Relaxed structures: Imma Zn2SnO4(001) [spinel (100)] on Fm-3m KBr(110)

3 cells of Zn2SnO4(001) on 4 of KBr(110), with [010] along [001]; the film is strained by +5.0% and +3.1% in the plane and −4.8% along its normal. The learned potential PET-MAD placed the film on the substrate, for up to three pairs of terminations. DFT then relaxed up to 6 Å on each side of the interface, with the rest of the substrate held and the rest of the film rigid, and the same atoms of each slab alone.

The strained slab of Imma Zn2SnO4(001) [spinel (100)] alone (144 O, 36 Sn and 72 Zn atoms), relaxed in r2SCAN+rVV10:
252
Lattice="0 6.5452 0 -18.5127 0 0 0 0 36" pbc="T T F"
O -18.338 1.884 6.514
O -15.69 1.884 6.514
O -12.167 1.884 6.514
O -9.519 1.884 6.514
O -5.996 1.884 6.514
O -3.349 1.884 6.514
O -18.305 5.156 6.53
O -15.723 5.156 6.531
O -12.134 5.156 6.53
O -9.552 5.156 6.531
O -5.963 5.156 6.53
O -3.381 5.156 6.531
Sn -17.014 0.261 6.691
Sn -10.843 0.261 6.691
Sn -4.672 0.261 6.691
Sn -17.014 3.506 6.691
Sn -10.843 3.506 6.691
Sn -4.672 3.506 6.691
Zn -13.928 1.883 7.591
Zn -7.758 1.883 7.591
Zn -1.587 1.883 7.591
O -13.929 0.14 8.623
O -7.758 0.14 8.623
O -1.587 0.14 8.623
O -13.929 3.627 8.623
O -7.758 3.627 8.623
O -1.587 3.627 8.623
Zn -15.433 5.156 8.58
Zn -12.427 5.156 8.577
Zn -9.262 5.156 8.58
Zn -6.256 5.156 8.577
Zn -3.092 5.156 8.58
Zn -0.085 5.156 8.577
O -17.014 0.134 8.675
O -10.844 0.134 8.676
O -4.673 0.134 8.676
O -17.015 3.634 8.675
O -10.844 3.634 8.675
O -4.673 3.634 8.675
Zn -17.013 1.884 9.628
Zn -10.842 1.884 9.628
Zn -4.671 1.884 9.628
Sn -13.928 0.247 10.651
Sn -7.757 0.247 10.651
Sn -1.586 0.247 10.651
O -15.294 1.884 10.653
O -12.562 1.884 10.652
O -9.123 1.884 10.653
O -6.391 1.884 10.652
O -2.952 1.884 10.653
O -0.221 1.884 10.652
Sn -13.928 3.52 10.65
Sn -7.757 3.52 10.65
Sn -1.586 3.52 10.65
O -15.299 5.156 10.663
O -12.557 5.157 10.663
O -9.127 5.156 10.663
O -6.386 5.157 10.663
O -2.957 5.156 10.663
O -0.215 5.157 10.663
Zn -17.013 5.157 11.775
Zn -10.842 5.157 11.775
Zn -4.671 5.157 11.775
O -13.928 0.377 12.662
O -7.757 0.377 12.662
O -1.586 0.377 12.662
Zn -15.471 1.884 12.708
Zn -12.386 1.885 12.708
Zn -9.3 1.884 12.708
Zn -6.215 1.885 12.708
Zn -3.129 1.884 12.708
Zn -0.044 1.885 12.708
O -13.927 3.392 12.662
O -7.756 3.392 12.662
O -1.585 3.392 12.662
O -17.014 0.377 12.755
O -10.843 0.377 12.755
O -4.672 0.377 12.755
O -17.014 3.392 12.755
O -10.843 3.392 12.755
O -4.672 3.392 12.755
Zn -13.927 5.157 13.64
Zn -7.756 5.157 13.64
Zn -1.585 5.157 13.64
O -15.631 5.157 14.746
O -9.46 5.157 14.746
O -3.289 5.157 14.746
Sn -17.012 0.248 14.769
Sn -10.842 0.248 14.769
Sn -4.671 0.248 14.769
O -18.395 1.883 14.789
O -15.632 1.885 14.79
O -12.224 1.883 14.789
O -9.461 1.885 14.79
O -6.053 1.883 14.789
O -3.29 1.885 14.79
Sn -17.012 3.52 14.77
Sn -10.842 3.52 14.77
Sn -4.671 3.52 14.77
O -18.395 5.156 14.751
O -12.224 5.156 14.751
O -6.053 5.156 14.751
Zn -13.927 1.884 15.898
Zn -7.756 1.884 15.898
Zn -1.586 1.884 15.898
O -17.012 0.119 16.785
O -10.841 0.119 16.785
O -4.67 0.119 16.785
O -17.013 3.649 16.785
O -10.842 3.649 16.785
O -4.671 3.649 16.785
Zn -15.471 5.157 16.831
Zn -12.386 5.156 16.831
Zn -9.3 5.157 16.831
Zn -6.215 5.156 16.831
Zn -3.129 5.157 16.831
Zn -0.044 5.156 16.831
O -13.928 0.119 16.877
O -7.757 0.119 16.877
O -1.586 0.119 16.877
O -13.928 3.65 16.877
O -7.757 3.65 16.877
O -1.586 3.65 16.877
Zn -17.012 1.884 17.763
Zn -10.841 1.884 17.763
Zn -4.671 1.884 17.763
Sn -13.927 0.248 18.893
Sn -7.756 0.248 18.893
Sn -1.585 0.248 18.893
O -15.31 1.884 18.873
O -12.546 1.885 18.869
O -9.139 1.884 18.873
O -6.375 1.885 18.869
O -2.968 1.884 18.873
O -0.204 1.885 18.869
Sn -13.927 3.52 18.892
Sn -7.756 3.52 18.892
Sn -1.585 3.52 18.892
O -15.309 5.156 18.912
O -12.546 5.158 18.913
O -9.138 5.156 18.912
O -6.375 5.158 18.913
O -2.967 5.156 18.912
O -0.204 5.158 18.913
Zn -17.013 5.157 20.021
Zn -10.842 5.157 20.021
Zn -4.671 5.157 20.021
O -13.928 0.377 20.908
O -7.757 0.377 20.908
O -1.586 0.377 20.908
O -13.927 3.392 20.907
O -7.756 3.392 20.907
O -1.585 3.392 20.907
O -17.014 0.377 21
O -10.843 0.377 21
O -4.672 0.377 21
Zn -15.471 1.884 20.954
Zn -12.386 1.885 20.953
Zn -9.3 1.884 20.954
Zn -6.215 1.885 20.953
Zn -3.129 1.884 20.954
Zn -0.044 1.885 20.953
O -17.014 3.392 21
O -10.843 3.392 21
O -4.672 3.392 21
Zn -13.927 5.157 21.886
Zn -7.756 5.157 21.886
Zn -1.585 5.157 21.886
Sn -17.012 0.248 23.015
Sn -10.842 0.248 23.015
Sn -4.671 0.248 23.015
O -18.395 1.883 23.035
O -15.632 1.885 23.036
O -12.224 1.883 23.035
O -9.461 1.885 23.036
O -6.053 1.883 23.035
O -3.29 1.885 23.036
Sn -17.012 3.52 23.016
Sn -10.842 3.52 23.016
Sn -4.671 3.52 23.016
O -18.395 5.156 22.996
O -15.631 5.157 22.991
O -12.224 5.156 22.996
O -9.46 5.157 22.991
O -6.053 5.156 22.996
O -3.289 5.157 22.991
Zn -13.927 1.884 24.143
Zn -7.756 1.884 24.143
Zn -1.586 1.884 24.143
O -17.012 0.119 25.03
O -10.841 0.119 25.03
O -4.67 0.119 25.03
O -17.013 3.649 25.031
O -10.842 3.649 25.031
O -4.671 3.649 25.031
O -13.928 0.107 25.072
O -7.757 0.107 25.072
O -1.586 0.107 25.072
O -13.929 3.663 25.073
O -7.758 3.663 25.073
O -1.587 3.663 25.073
Zn -15.471 5.157 25.076
Zn -12.386 5.156 25.076
Zn -9.3 5.157 25.076
Zn -6.215 5.156 25.076
Zn -3.129 5.157 25.076
Zn -0.044 5.156 25.076
Zn -17.013 1.883 25.987
Zn -10.842 1.883 25.987
Zn -4.671 1.883 25.987
O -15.288 1.883 27.047
O -12.569 1.883 27.045
O -9.117 1.883 27.047
O -6.398 1.883 27.045
O -2.946 1.883 27.047
O -0.227 1.883 27.045
Sn -13.928 0.274 27.083
Sn -7.757 0.274 27.083
Sn -1.586 0.274 27.083
Sn -13.928 3.493 27.083
Sn -7.757 3.493 27.083
Sn -1.586 3.493 27.083
O -15.267 5.155 27.189
O -12.589 5.157 27.185
O -9.096 5.155 27.189
O -6.418 5.157 27.185
O -2.925 5.155 27.189
O -0.247 5.157 27.185
Zn -17.015 5.155 28.463
Zn -10.845 5.155 28.463
Zn -4.674 5.155 28.463
Zn -18.337 1.884 29.112
Zn -15.701 1.883 29.107
Zn -12.166 1.884 29.112
Zn -9.53 1.883 29.107
Zn -5.995 1.884 29.112
Zn -3.359 1.883 29.107
O -17.02 0.411 29.168
O -13.933 0.43 29.158
O -10.849 0.411 29.168
O -7.762 0.43 29.158
O -4.678 0.411 29.168
O -1.591 0.43 29.158
O -13.931 3.337 29.159
O -7.76 3.337 29.159
O -1.589 3.337 29.159
O -17.017 3.353 29.165
O -10.846 3.353 29.165
O -4.675 3.353 29.165
Zn -13.937 5.156 29.489
Zn -7.766 5.156 29.489
Zn -1.595 5.156 29.489
